Relaxed structures from a DFT study of these cases:
- a 2-atom Pt cluster on monolayer MoS2
- a single Pt adatom on monolayer MoS2
- a 3-atom Pt cluster on monolayer MoS2
- a 4-atom Pt cluster on monolayer MoS2
- a 5-atom Pt cluster on monolayer MoS2
- a 6-atom Pt cluster on monolayer MoS2

They can include metastable forms and reference structures, such as a clean host or a free molecule. Learned potentials proposed many of the starting structures, and made any amorphous part.

A slab (Mo16PtS32), relaxed in r2SCAN+rVV10:
49
Lattice="12.6896 0 0 6.3448 10.9895 0 0 0 21.6" pbc="T T F"
S 1.591 0.912 1.982
S 4.759 0.912 1.998
S 7.925 0.912 1.982
S 11.103 0.916 1.978
S 3.177 3.666 1.984
S 6.341 3.666 1.984
S 9.518 3.67 1.982
S 12.689 3.67 1.982
S 4.759 6.406 1.984
S 7.934 6.412 1.997
S 11.103 6.437 2.047
S 14.273 6.413 1.998
S 9.54 9.144 2.047
S 12.667 9.145 2.048
S 6.351 9.155 1.982
S 15.856 9.155 1.982
Mo 9.519 0.001 3.537
Mo 12.688 0.001 3.536
Mo 1.585 2.747 3.534
Mo 4.759 2.75 3.546
Mo 7.932 2.747 3.535
Mo 11.103 2.745 3.536
Mo 3.175 5.494 3.546
Mo 6.343 5.494 3.546
Mo 4.759 8.243 3.535
Mo 3.166 0.018 3.561
Mo 6.351 0.018 3.561
Mo 9.505 5.481 3.56
Mo 12.702 5.481 3.561
Mo 7.913 8.239 3.56
Mo 11.103 8.242 3.61
Mo 14.294 8.239 3.561
S 1.57 0.933 5.099
S 4.758 0.927 5.11
S 7.947 0.933 5.1
S 11.104 0.916 5.091
S 9.511 3.641 5.1
S 12.696 3.64 5.099
S 3.17 3.662 5.096
S 6.347 3.662 5.097
S 4.759 6.413 5.097
S 7.922 6.405 5.11
S 14.285 6.405 5.11
S 6.322 9.164 5.1
S 15.885 9.164 5.1
S 11.103 6.265 5.19
S 9.391 9.23 5.189
S 12.815 9.23 5.19
Pt 11.103 8.241 6.321

A slab (Mo16PtS32), relaxed in PBEsol:
49
Lattice="12.5632 0 0 6.2816 10.8801 0 0 0 21.3849" pbc="T T F"
S 1.575 0.904 1.944
S 7.848 0.904 1.943
S 10.993 0.907 1.94
S 3.144 3.629 1.948
S 6.277 3.629 1.947
S 9.422 3.632 1.944
S 12.563 3.632 1.944
S 4.711 6.342 1.947
S 6.287 9.064 1.944
S 15.699 9.064 1.943
S 4.711 0.905 1.959
S 7.854 6.348 1.959
S 14.132 6.347 1.959
S 10.993 6.379 2.01
S 9.45 9.051 2.01
S 12.535 9.05 2.01
Mo 3.135 0.017 3.523
Mo 6.287 0.017 3.523
Mo 9.424 0.001 3.5
Mo 12.562 0.001 3.501
Mo 1.569 2.719 3.5
Mo 4.711 2.722 3.512
Mo 7.853 2.719 3.5
Mo 10.993 2.718 3.501
Mo 3.142 5.439 3.512
Mo 6.28 5.439 3.512
Mo 9.411 5.426 3.524
Mo 12.575 5.426 3.523
Mo 4.711 8.161 3.499
Mo 7.835 8.157 3.523
Mo 14.151 8.157 3.523
Mo 10.993 8.16 3.582
S 1.554 0.922 5.067
S 4.712 0.914 5.076
S 7.868 0.922 5.066
S 10.993 0.907 5.058
S 3.138 3.625 5.065
S 6.284 3.625 5.064
S 9.417 3.605 5.066
S 12.568 3.605 5.067
S 4.711 6.35 5.065
S 7.845 6.343 5.076
S 14.14 6.343 5.076
S 6.26 9.073 5.066
S 15.725 9.073 5.066
S 10.993 6.192 5.157
S 9.289 9.144 5.157
S 12.697 9.144 5.157
Pt 10.993 8.16 6.285

A slab (Mo16PtS32), relaxed in rev-vdW-DF2:
49
Lattice="12.6803 0 0 6.3402 10.9815 0 0 0 21.5842" pbc="T T F"
S 1.591 0.91 1.966
S 4.755 0.91 1.983
S 7.918 0.91 1.967
S 11.095 0.915 1.963
S 3.175 3.663 1.968
S 6.336 3.663 1.968
S 9.511 3.668 1.967
S 12.679 3.669 1.967
S 4.755 6.401 1.968
S 7.929 6.408 1.983
S 11.096 6.435 2.038
S 14.261 6.409 1.983
S 6.347 9.148 1.967
S 9.536 9.137 2.038
S 12.655 9.137 2.038
S 15.843 9.148 1.967
Mo 9.512 0.001 3.533
Mo 12.679 0.001 3.533
Mo 1.584 2.745 3.529
Mo 4.755 2.748 3.542
Mo 7.926 2.745 3.53
Mo 11.095 2.744 3.533
Mo 3.172 5.49 3.542
Mo 6.338 5.49 3.543
Mo 4.755 8.237 3.53
Mo 3.164 0.018 3.559
Mo 6.347 0.018 3.56
Mo 9.498 5.476 3.559
Mo 12.693 5.476 3.56
Mo 7.906 8.232 3.559
Mo 11.095 8.236 3.618
Mo 14.285 8.232 3.56
S 1.567 0.934 5.108
S 4.755 0.927 5.119
S 7.944 0.934 5.109
S 11.095 0.915 5.1
S 9.503 3.635 5.108
S 12.688 3.635 5.108
S 3.167 3.659 5.104
S 6.343 3.659 5.104
S 4.755 6.409 5.104
S 7.915 6.4 5.119
S 14.276 6.4 5.119
S 6.315 9.158 5.108
S 15.876 9.158 5.109
S 11.095 6.252 5.199
S 9.377 9.228 5.199
S 12.813 9.228 5.2
Pt 11.095 8.236 6.358

A slab (Mo16Pt2S32), relaxed in r2SCAN+rVV10:
50
Lattice="12.6896 0 0 6.3448 10.9895 0 0 0 21.6" pbc="T T F"
S 1.578 0.919 1.971
S 4.74 0.929 1.965
S 7.941 0.921 2.046
S 11.093 0.912 2.033
S 3.185 3.67 1.988
S 6.362 3.66 2.031
S 9.509 3.656 2.033
S 12.693 3.665 1.979
S 4.765 6.415 1.999
S 7.925 6.408 1.992
S 11.102 6.402 1.971
S 14.288 6.418 1.988
S 12.692 9.136 1.965
S 6.339 9.153 1.992
S 9.508 9.152 1.968
S 15.868 9.174 2.031
Mo 3.163 0.001 3.522
Mo 1.593 2.751 3.535
Mo 9.524 5.515 3.549
Mo 12.696 5.499 3.534
Mo 7.931 8.242 3.542
Mo 11.1 8.234 3.522
Mo 6.366 10.985 3.549
Mo 12.632 10.956 3.522
Mo 4.752 2.749 3.557
Mo 7.921 2.762 3.586
Mo 11.132 2.764 3.565
Mo 3.177 5.497 3.551
Mo 6.342 5.504 3.565
Mo 4.765 8.235 3.566
Mo 14.273 8.236 3.557
Mo 15.87 10.973 3.586
S 7.787 0.833 5.11
S 1.604 0.918 5.092
S 4.727 0.902 5.087
S 3.163 3.664 5.104
S 12.725 3.684 5.099
S 4.756 6.408 5.121
S 7.937 6.422 5.107
S 11.115 6.425 5.093
S 14.272 6.402 5.103
S 12.662 9.138 5.087
S 6.358 9.158 5.107
S 9.52 9.16 5.082
S 11.209 0.961 5.157
S 6.275 3.712 5.196
S 9.61 3.732 5.157
S 15.87 9.072 5.197
Pt 9.455 0.156 6.41
Pt 8.039 2.614 6.411

A slab (Mo16Pt2S32), relaxed in r2SCAN+rVV10:
50
Lattice="12.6896 0 0 6.3448 10.9895 0 0 0 21.6" pbc="T T F"
S 1.59 0.932 2.038
S 4.76 0.915 1.996
S 7.933 0.912 1.986
S 11.11 0.903 1.993
S 3.162 3.652 2.039
S 6.34 3.665 1.985
S 9.507 3.667 1.977
S 12.703 3.656 2.04
S 4.753 6.407 1.995
S 7.925 6.415 1.987
S 11.095 6.417 1.979
S 14.288 6.408 1.996
S 6.345 9.165 1.995
S 9.513 9.162 1.986
S 12.694 9.156 1.987
S 15.864 9.155 1.992
Mo 11.066 2.74 3.546
Mo 7.928 2.751 3.537
Mo 6.346 5.495 3.547
Mo 9.512 5.498 3.54
Mo 4.761 8.242 3.549
Mo 7.931 8.242 3.547
Mo 11.099 8.244 3.538
Mo 14.279 8.241 3.548
Mo 12.694 10.986 3.545
Mo 15.864 10.987 3.546
Mo 1.598 2.741 3.589
Mo 4.779 2.744 3.559
Mo 3.182 5.501 3.57
Mo 12.676 5.528 3.551
Mo 6.343 10.979 3.569
Mo 9.529 10.974 3.559
S 4.772 0.908 5.108
S 7.932 0.917 5.097
S 11.093 0.916 5.107
S 6.364 3.666 5.105
S 9.497 3.667 5.102
S 12.561 3.733 5.112
S 4.773 6.422 5.112
S 7.931 6.41 5.1
S 11.088 6.426 5.103
S 14.272 6.417 5.109
S 6.343 9.142 5.112
S 9.523 9.142 5.106
S 12.69 9.156 5.098
S 15.862 9.158 5.103
S 1.603 0.81 5.185
S 3.286 3.707 5.191
Pt 14.208 2.812 6.361
Pt 11.998 4 7.164

A slab (Mo16Pt2S32, net moment 2 μB), relaxed in r2SCAN+rVV10:
50
Lattice="12.6896 0 0 6.3448 10.9895 0 0 0 21.6" pbc="T T F"
S 4.756 0.917 1.99
S 7.931 0.914 1.981
S 11.106 0.917 1.99
S 6.336 3.659 1.986
S 9.526 3.659 1.986
S 4.751 6.405 1.986
S 7.931 6.41 1.986
S 11.111 6.405 1.986
S 14.276 6.408 1.99
S 6.346 9.167 1.986
S 9.516 9.167 1.986
S 12.691 9.159 1.98
S 15.861 9.159 1.981
S 1.586 0.954 2.051
S 3.139 3.644 2.051
S 12.723 3.644 2.051
Mo 7.931 2.746 3.536
Mo 6.343 5.494 3.541
Mo 9.519 5.494 3.541
Mo 4.758 8.243 3.536
Mo 7.931 8.244 3.541
Mo 11.104 8.243 3.536
Mo 14.276 8.245 3.541
Mo 12.692 10.988 3.541
Mo 15.859 10.988 3.541
Mo 1.587 2.747 3.648
Mo 4.769 2.734 3.557
Mo 11.093 2.734 3.557
Mo 12.696 5.511 3.556
Mo 15.856 5.511 3.557
Mo 9.534 10.987 3.556
Mo 19.017 10.987 3.556
S 4.775 0.906 5.114
S 7.931 0.915 5.095
S 11.087 0.906 5.115
S 6.361 3.664 5.1
S 9.501 3.664 5.1
S 4.768 6.425 5.1
S 7.931 6.411 5.093
S 11.094 6.424 5.1
S 14.276 6.429 5.115
S 6.337 9.143 5.1
S 9.525 9.143 5.099
S 12.691 9.158 5.094
S 15.861 9.159 5.094
S 1.586 0.801 5.179
S 3.271 3.72 5.178
S 12.591 3.72 5.178
Pt 1.586 2.746 6.515
Pt 1.589 2.736 8.874

A slab (Mo16Pt2S32), relaxed in PBEsol:
50
Lattice="12.5632 0 0 6.2816 10.8801 0 0 0 21.3849" pbc="T T F"
S 1.559 0.91 1.93
S 4.694 0.923 1.924
S 3.155 3.634 1.948
S 12.567 3.628 1.938
S 10.99 6.336 1.93
S 14.148 6.356 1.948
S 12.569 9.043 1.924
S 9.409 9.059 1.927
S 7.866 0.915 2.018
S 10.978 0.901 1.999
S 6.303 3.622 1.996
S 9.411 3.617 1.999
S 7.844 6.342 1.954
S 4.718 6.351 1.962
S 6.273 9.062 1.954
S 15.711 9.087 1.997
Mo 3.131 0.001 3.48
Mo 1.578 2.724 3.496
Mo 4.705 2.721 3.522
Mo 11.022 2.737 3.53
Mo 3.144 5.442 3.515
Mo 6.278 5.448 3.531
Mo 12.57 5.445 3.494
Mo 9.429 5.461 3.514
Mo 4.716 8.153 3.532
Mo 7.851 8.159 3.506
Mo 10.989 8.152 3.481
Mo 14.132 8.154 3.522
Mo 12.504 10.846 3.485
Mo 6.303 10.876 3.514
Mo 7.842 2.736 3.562
Mo 15.713 10.864 3.562
S 9.427 9.069 5.044
S 7.695 0.816 5.079
S 1.592 0.91 5.057
S 4.677 0.892 5.051
S 11.109 0.959 5.126
S 3.13 3.627 5.07
S 9.525 3.701 5.126
S 12.603 3.65 5.065
S 4.706 6.343 5.089
S 14.127 6.337 5.07
S 7.859 6.358 5.073
S 11.008 6.363 5.057
S 12.533 9.045 5.052
S 6.295 9.067 5.073
S 6.203 3.679 5.168
S 15.71 8.972 5.168
Pt 9.371 0.147 6.372
Pt 7.956 2.601 6.373

A slab (Mo16Pt2S32), relaxed in rev-vdW-DF2:
50
Lattice="12.6803 0 0 6.3402 10.9815 0 0 0 21.5842" pbc="T T F"
S 4.74 0.931 1.949
S 12.686 9.13 1.949
S 1.575 0.918 1.953
S 7.938 0.923 2.044
S 11.081 0.911 2.024
S 3.185 3.666 1.971
S 6.36 3.654 2.02
S 9.5 3.651 2.024
S 12.682 3.661 1.961
S 4.761 6.41 1.982
S 7.919 6.403 1.976
S 11.092 6.397 1.953
S 14.279 6.416 1.971
S 6.334 9.147 1.976
S 9.498 9.144 1.951
S 15.855 9.172 2.021
Mo 3.161 0.001 3.515
Mo 1.592 2.749 3.528
Mo 3.174 5.493 3.546
Mo 9.517 5.512 3.546
Mo 12.687 5.495 3.526
Mo 7.924 8.236 3.539
Mo 11.091 8.228 3.515
Mo 12.622 10.948 3.521
Mo 6.362 10.977 3.546
Mo 4.747 2.746 3.556
Mo 7.916 2.762 3.598
Mo 11.125 2.763 3.564
Mo 6.336 5.5 3.56
Mo 4.761 8.228 3.561
Mo 14.262 8.229 3.556
Mo 15.86 10.965 3.598
S 7.774 0.828 5.126
S 1.606 0.919 5.099
S 4.721 0.899 5.096
S 3.157 3.662 5.112
S 12.721 3.685 5.107
S 4.751 6.403 5.128
S 7.93 6.416 5.114
S 11.11 6.422 5.099
S 14.259 6.394 5.111
S 12.65 9.13 5.096
S 6.352 9.151 5.114
S 9.514 9.154 5.087
S 11.211 0.965 5.168
S 6.262 3.716 5.205
S 9.611 3.735 5.168
S 15.859 9.056 5.205
Pt 9.459 0.148 6.447
Pt 8.03 2.626 6.447

A slab (Mo16Pt2S32, net moment 2 μB), relaxed in PBEsol:
50
Lattice="12.5632 0 0 6.2816 10.8801 0 0 0 21.3849" pbc="T T F"
S 7.852 0.905 1.94
S 6.271 3.622 1.947
S 9.433 3.622 1.947
S 4.702 6.34 1.947
S 7.852 6.347 1.946
S 11.002 6.34 1.947
S 6.283 9.078 1.947
S 9.421 9.078 1.947
S 12.565 9.068 1.94
S 15.702 9.068 1.939
S 4.708 0.909 1.951
S 10.996 0.909 1.951
S 1.57 0.951 2.017
S 3.103 3.605 2.017
S 12.601 3.605 2.017
S 14.134 6.343 1.951
Mo 3.159 -0.001 3.522
Mo 12.545 -0.001 3.522
Mo 4.721 2.705 3.522
Mo 7.852 2.719 3.498
Mo 10.983 2.705 3.523
Mo 6.279 5.439 3.504
Mo 9.425 5.439 3.504
Mo 12.572 5.456 3.523
Mo 15.696 5.456 3.522
Mo 7.852 8.163 3.504
Mo 10.994 8.161 3.498
Mo 14.134 8.164 3.503
Mo 17.273 8.161 3.498
Mo 12.567 10.878 3.503
Mo 15.701 10.878 3.503
Mo 1.57 2.72 3.622
S 4.73 0.896 5.083
S 7.852 0.906 5.059
S 10.973 0.895 5.083
S 6.3 3.628 5.066
S 9.404 3.628 5.066
S 7.852 6.347 5.059
S 4.721 6.362 5.066
S 10.982 6.362 5.066
S 14.134 6.369 5.083
S 6.274 9.05 5.066
S 9.43 9.05 5.066
S 12.564 9.067 5.059
S 15.703 9.067 5.059
S 1.571 0.783 5.152
S 3.248 3.688 5.152
S 12.457 3.688 5.153
Pt 1.571 2.719 6.474
Pt 1.573 2.712 8.824

A slab (Mo16Pt2S32, net moment 2 μB), relaxed in rev-vdW-DF2:
50
Lattice="12.6803 0 0 6.3402 10.9815 0 0 0 21.5842" pbc="T T F"
S 4.753 0.916 1.974
S 7.925 0.914 1.965
S 11.098 0.916 1.974
S 1.585 0.957 2.039
S 3.134 3.64 2.039
S 12.716 3.64 2.039
S 6.331 3.657 1.971
S 9.519 3.657 1.971
S 4.747 6.4 1.971
S 7.925 6.406 1.972
S 11.103 6.4 1.971
S 14.265 6.403 1.974
S 6.341 9.161 1.971
S 9.509 9.161 1.971
S 12.682 9.152 1.965
S 15.849 9.152 1.965
Mo 7.925 2.744 3.533
Mo 6.338 5.489 3.539
Mo 9.513 5.489 3.539
Mo 7.925 8.239 3.539
Mo 11.096 8.237 3.533
Mo 14.265 8.24 3.537
Mo 17.434 8.237 3.533
Mo 12.683 10.98 3.537
Mo 15.847 10.98 3.537
Mo 4.766 2.73 3.554
Mo 11.084 2.73 3.554
Mo 12.688 5.508 3.554
Mo 15.843 5.508 3.553
Mo 9.529 10.979 3.553
Mo 19.002 10.979 3.553
Mo 1.585 2.745 3.653
S 4.772 0.905 5.124
S 7.925 0.913 5.103
S 11.078 0.905 5.124
S 6.357 3.661 5.109
S 9.493 3.661 5.109
S 4.764 6.421 5.109
S 7.925 6.406 5.103
S 11.086 6.421 5.109
S 14.265 6.426 5.124
S 6.332 9.136 5.109
S 9.519 9.136 5.109
S 12.682 9.152 5.103
S 15.849 9.152 5.103
S 1.585 0.793 5.188
S 3.275 3.721 5.188
S 12.575 3.721 5.188
Pt 1.586 2.744 6.55
Pt 1.587 2.74 8.916

A slab (Mo16Pt3S32), relaxed in r2SCAN+rVV10:
51
Lattice="12.6896 0 0 6.3448 10.9895 0 0 0 21.6" pbc="T T F"
S 1.581 0.907 1.993
S 4.761 0.925 2.001
S 7.944 0.918 2.003
S 11.102 0.904 2.004
S 9.522 3.641 1.999
S 3.184 3.675 2.008
S 6.343 3.659 2
S 12.693 3.66 2.025
S 4.736 6.404 2.007
S 7.893 6.41 1.962
S 11.118 6.406 1.995
S 14.277 6.397 2.039
S 6.326 9.164 1.996
S 9.496 9.182 1.967
S 12.732 9.184 1.968
S 15.863 9.159 2.009
Mo 6.354 0.007 3.55
Mo 6.333 5.494 3.547
Mo 9.472 5.493 3.511
Mo 7.922 8.238 3.53
Mo 11.11 8.306 3.489
Mo 3.169 -0.001 3.55
Mo 1.604 2.725 3.551
Mo 4.763 2.748 3.561
Mo 7.939 2.744 3.559
Mo 11.098 2.726 3.567
Mo 3.176 5.494 3.59
Mo 12.703 5.483 3.564
Mo 4.755 8.238 3.561
Mo 14.279 8.248 3.568
Mo 6.345 10.984 3.561
Mo 15.863 10.987 3.569
S 11.008 6.517 4.987
S 1.597 0.9 5.114
S 4.76 0.912 5.107
S 7.932 0.923 5.119
S 11.104 0.902 5.124
S 3.176 3.647 5.121
S 6.354 3.663 5.112
S 4.773 6.413 5.126
S 7.914 6.413 5.083
S 6.353 9.147 5.105
S 9.513 9.135 5.118
S 12.685 9.172 5.091
S 15.867 9.159 5.122
S 12.717 3.549 5.151
S 9.537 3.683 5.162
S 14.324 6.452 5.211
Pt 12.438 5.548 6.376
Pt 10.324 7.298 6.906
Pt 9.988 4.697 7.062

A slab (Mo16Pt3S32, net moment 2 μB), relaxed in r2SCAN+rVV10:
51
Lattice="12.6896 0 0 6.3448 10.9895 0 0 0 21.6" pbc="T T F"
S 1.59 0.915 1.992
S 4.759 0.91 1.995
S 7.931 0.91 1.994
S 11.102 0.913 1.991
S 3.172 3.666 1.992
S 6.345 3.67 2.022
S 9.519 3.667 1.992
S 12.691 3.668 1.99
S 4.768 6.409 2.027
S 7.923 6.41 2.028
S 11.105 6.416 1.996
S 14.273 6.415 1.995
S 6.346 9.162 1.993
S 9.52 9.159 1.997
S 12.689 9.157 2.002
S 15.859 9.158 1.994
Mo 12.69 0.004 3.546
Mo 7.945 2.733 3.549
Mo 11.106 2.746 3.543
Mo 14.273 2.746 3.543
Mo 15.861 10.987 3.549
Mo 4.744 2.734 3.551
Mo 6.344 5.493 3.595
Mo 9.529 5.494 3.557
Mo 12.688 5.498 3.551
Mo 15.848 5.494 3.555
Mo 11.102 8.243 3.558
Mo 14.276 8.243 3.555
Mo 7.933 8.261 3.554
Mo 17.445 8.263 3.551
Mo 9.518 10.988 3.553
Mo 12.689 10.988 3.555
S 1.583 0.92 5.103
S 4.756 0.908 5.115
S 7.937 0.904 5.112
S 11.105 0.918 5.102
S 6.346 3.584 5.102
S 3.16 3.661 5.106
S 9.53 3.659 5.105
S 12.69 3.66 5.101
S 4.709 6.435 5.135
S 7.978 6.432 5.138
S 11.112 6.411 5.113
S 14.268 6.412 5.112
S 6.343 9.174 5.112
S 9.52 9.165 5.114
S 12.691 9.158 5.111
S 15.859 9.165 5.112
Pt 5.073 5.705 7.149
Pt 7.612 5.707 7.153
Pt 6.342 3.464 7.376

A slab (Mo16Pt3S32), relaxed in r2SCAN+rVV10:
51
Lattice="12.6896 0 0 6.3448 10.9895 0 0 0 21.6" pbc="T T F"
S 1.563 0.92 2.003
S 4.758 0.915 2.01
S 7.954 0.92 2.002
S 11.103 0.915 1.99
S 3.157 3.681 2.002
S 6.361 3.681 2.002
S 9.518 3.664 1.995
S 12.688 3.664 1.995
S 4.758 6.413 1.992
S 7.93 6.411 1.99
S 11.104 6.409 1.995
S 14.276 6.411 1.99
S 9.509 9.136 2.003
S 12.697 9.136 2.002
S 6.343 9.157 1.993
S 15.864 9.157 1.992
Mo 4.759 2.807 3.529
Mo 4.759 8.242 3.547
Mo 9.466 10.96 3.53
Mo 12.741 10.96 3.53
Mo 9.533 0.003 3.555
Mo 12.673 0.003 3.555
Mo 11.104 2.747 3.551
Mo 7.945 2.755 3.564
Mo 14.262 2.756 3.564
Mo 6.355 5.507 3.555
Mo 9.517 5.495 3.551
Mo 12.69 5.495 3.552
Mo 15.852 5.508 3.555
Mo 7.925 8.226 3.555
Mo 11.104 8.226 3.564
Mo 14.282 8.227 3.555
S 4.759 0.917 4.94
S 11.103 0.922 5.119
S 9.532 3.672 5.111
S 12.675 3.671 5.111
S 4.758 6.418 5.104
S 7.936 6.407 5.118
S 11.103 6.393 5.111
S 14.27 6.407 5.119
S 6.338 9.154 5.105
S 15.868 9.154 5.104
S 1.519 0.937 5.159
S 7.997 0.937 5.159
S 3.121 3.71 5.159
S 6.395 3.71 5.159
S 9.502 9.089 5.159
S 12.705 9.09 5.159
Pt 3.363 0.109 6.483
Pt 6.153 0.111 6.487
Pt 4.757 2.525 6.488

A slab (Mo16Pt3S32), relaxed in r2SCAN+rVV10:
51
Lattice="12.6896 0 0 6.3448 10.9895 0 0 0 21.6" pbc="T T F"
S 1.59 0.914 1.992
S 4.756 0.915 1.994
S 7.922 0.894 2.002
S 11.111 0.892 1.999
S 3.173 3.663 1.99
S 6.321 3.667 2.004
S 9.515 3.666 2.011
S 12.714 3.668 1.999
S 4.759 6.41 1.995
S 7.917 6.428 2.004
S 11.117 6.428 2.002
S 14.277 6.411 1.994
S 6.347 9.158 1.988
S 9.517 9.162 1.994
S 12.689 9.157 1.99
S 15.862 9.157 1.994
Mo 3.173 0.001 3.549
Mo 7.878 2.716 3.532
Mo 11.157 2.716 3.526
Mo 9.518 5.556 3.534
Mo 4.76 8.243 3.549
Mo 1.602 2.75 3.554
Mo 4.741 2.75 3.556
Mo 3.173 5.495 3.551
Mo 6.332 5.502 3.566
Mo 12.703 5.502 3.562
Mo 14.276 8.242 3.551
Mo 7.921 8.255 3.556
Mo 11.113 8.255 3.555
Mo 6.351 10.974 3.553
Mo 12.683 10.973 3.555
Mo 15.862 10.974 3.563
S 9.52 3.66 4.934
S 1.591 0.912 5.105
S 4.753 0.912 5.106
S 3.17 3.669 5.118
S 4.744 6.421 5.11
S 14.289 6.418 5.109
S 15.863 9.141 5.109
S 6.339 9.156 5.118
S 9.517 9.166 5.105
S 12.694 9.155 5.118
S 7.916 0.844 5.16
S 11.12 0.848 5.157
S 6.275 3.686 5.162
S 12.756 3.685 5.158
S 7.875 6.462 5.164
S 11.161 6.459 5.162
Pt 8.116 2.861 6.472
Pt 10.912 2.863 6.481
Pt 9.515 5.285 6.468

A slab (Mo16Pt3S32), relaxed in r2SCAN+rVV10:
51
Lattice="12.6896 0 0 6.3448 10.9895 0 0 0 21.6" pbc="T T F"
S 1.588 0.907 1.996
S 4.759 0.917 2.005
S 7.929 0.907 1.996
S 11.104 0.902 1.989
S 3.182 3.668 2
S 6.335 3.668 2
S 9.508 3.665 2.002
S 12.699 3.665 2.002
S 4.759 6.412 2.009
S 7.921 6.417 1.999
S 11.103 6.419 1.987
S 14.286 6.417 1.999
S 6.343 9.156 2.005
S 9.514 9.157 2.001
S 12.693 9.157 2.001
S 15.864 9.156 2.005
Mo 1.603 2.738 3.548
Mo 7.914 2.738 3.548
Mo 11.103 2.732 3.538
Mo 9.517 5.511 3.545
Mo 12.69 5.511 3.545
Mo 9.519 0 3.557
Mo 12.688 0 3.557
Mo 4.759 2.75 3.562
Mo 3.172 5.495 3.563
Mo 6.346 5.495 3.563
Mo 4.759 8.243 3.564
Mo 7.929 8.242 3.56
Mo 11.104 8.242 3.553
Mo 14.278 8.242 3.56
Mo 9.516 10.987 3.557
Mo 12.691 10.987 3.557
S 1.588 0.915 5.114
S 4.759 0.913 5.114
S 7.93 0.915 5.114
S 11.103 0.921 5.111
S 3.171 3.661 5.118
S 6.346 3.661 5.118
S 9.507 3.662 5.089
S 12.7 3.662 5.089
S 4.759 6.411 5.119
S 7.937 6.41 5.116
S 11.103 6.413 5.107
S 14.27 6.41 5.116
S 6.345 9.162 5.117
S 9.519 9.156 5.113
S 12.688 9.156 5.113
S 15.862 9.162 5.117
Pt 9.885 3.63 7.263
Pt 12.322 3.63 7.263
Pt 11.104 3.611 9.401

A slab (Mo16Pt3S32), relaxed in PBEsol:
51
Lattice="12.5632 0 0 6.2816 10.8801 0 0 0 21.3849" pbc="T T F"
S 10.993 0.906 1.949
S 7.851 6.347 1.949
S 14.134 6.347 1.949
S 1.548 0.911 1.965
S 4.711 0.907 1.989
S 7.875 0.911 1.964
S 3.125 3.645 1.964
S 6.297 3.645 1.964
S 9.423 3.627 1.955
S 12.563 3.627 1.955
S 4.711 6.348 1.953
S 10.993 6.346 1.955
S 9.415 9.045 1.965
S 12.571 9.044 1.965
S 6.28 9.066 1.953
S 15.706 9.066 1.953
Mo 9.44 0.003 3.518
Mo 12.546 0.003 3.519
Mo 7.865 2.728 3.529
Mo 10.993 2.719 3.513
Mo 14.12 2.728 3.529
Mo 4.711 2.786 3.502
Mo 9.422 5.44 3.513
Mo 12.564 5.44 3.513
Mo 6.292 5.454 3.518
Mo 15.693 5.454 3.518
Mo 7.846 8.144 3.519
Mo 10.993 8.144 3.529
Mo 14.14 8.144 3.518
Mo 4.711 8.16 3.51
Mo 9.366 10.847 3.503
Mo 12.62 10.847 3.502
S 4.712 0.907 4.899
S 1.494 0.933 5.129
S 7.928 0.933 5.129
S 10.993 0.914 5.084
S 9.439 3.636 5.076
S 12.546 3.636 5.076
S 3.081 3.679 5.129
S 6.341 3.679 5.128
S 7.858 6.343 5.084
S 10.993 6.327 5.076
S 14.128 6.344 5.084
S 4.711 6.355 5.07
S 9.407 8.987 5.13
S 12.579 8.988 5.129
S 6.275 9.063 5.07
S 15.711 9.063 5.07
Pt 3.312 0.098 6.437
Pt 6.109 0.099 6.44
Pt 4.71 2.521 6.44

A slab (Mo16Pt3S32), relaxed in rev-vdW-DF2:
51
Lattice="12.6803 0 0 6.3402 10.9815 0 0 0 21.5842" pbc="T T F"
S 1.567 0.918 1.991
S 4.755 0.915 2.019
S 7.944 0.918 1.99
S 11.096 0.916 1.97
S 3.158 3.675 1.99
S 6.352 3.676 1.99
S 9.51 3.661 1.979
S 12.681 3.66 1.979
S 4.755 6.41 1.973
S 7.927 6.405 1.97
S 11.095 6.407 1.979
S 14.265 6.405 1.97
S 6.337 9.149 1.973
S 9.504 9.134 1.991
S 12.687 9.133 1.99
S 15.854 9.149 1.973
Mo 9.529 0.001 3.547
Mo 12.662 0.001 3.548
Mo 11.095 2.744 3.546
Mo 4.755 2.81 3.542
Mo 6.35 5.506 3.547
Mo 9.509 5.491 3.546
Mo 12.681 5.491 3.545
Mo 15.84 5.506 3.548
Mo 4.755 8.236 3.542
Mo 7.917 8.22 3.548
Mo 14.274 8.22 3.548
Mo 9.454 10.949 3.543
Mo 12.736 10.949 3.542
Mo 7.938 2.753 3.561
Mo 14.252 2.753 3.562
Mo 11.095 8.221 3.562
S 4.756 0.916 4.957
S 11.095 0.92 5.125
S 9.526 3.67 5.118
S 12.664 3.671 5.118
S 4.755 6.413 5.111
S 7.929 6.403 5.125
S 11.096 6.386 5.118
S 14.261 6.403 5.124
S 6.334 9.148 5.111
S 15.857 9.148 5.111
S 1.504 0.942 5.17
S 8.006 0.941 5.169
S 3.108 3.717 5.169
S 6.403 3.717 5.168
S 9.492 9.067 5.17
S 12.698 9.069 5.169
Pt 3.342 0.098 6.514
Pt 6.167 0.101 6.517
Pt 4.754 2.545 6.518
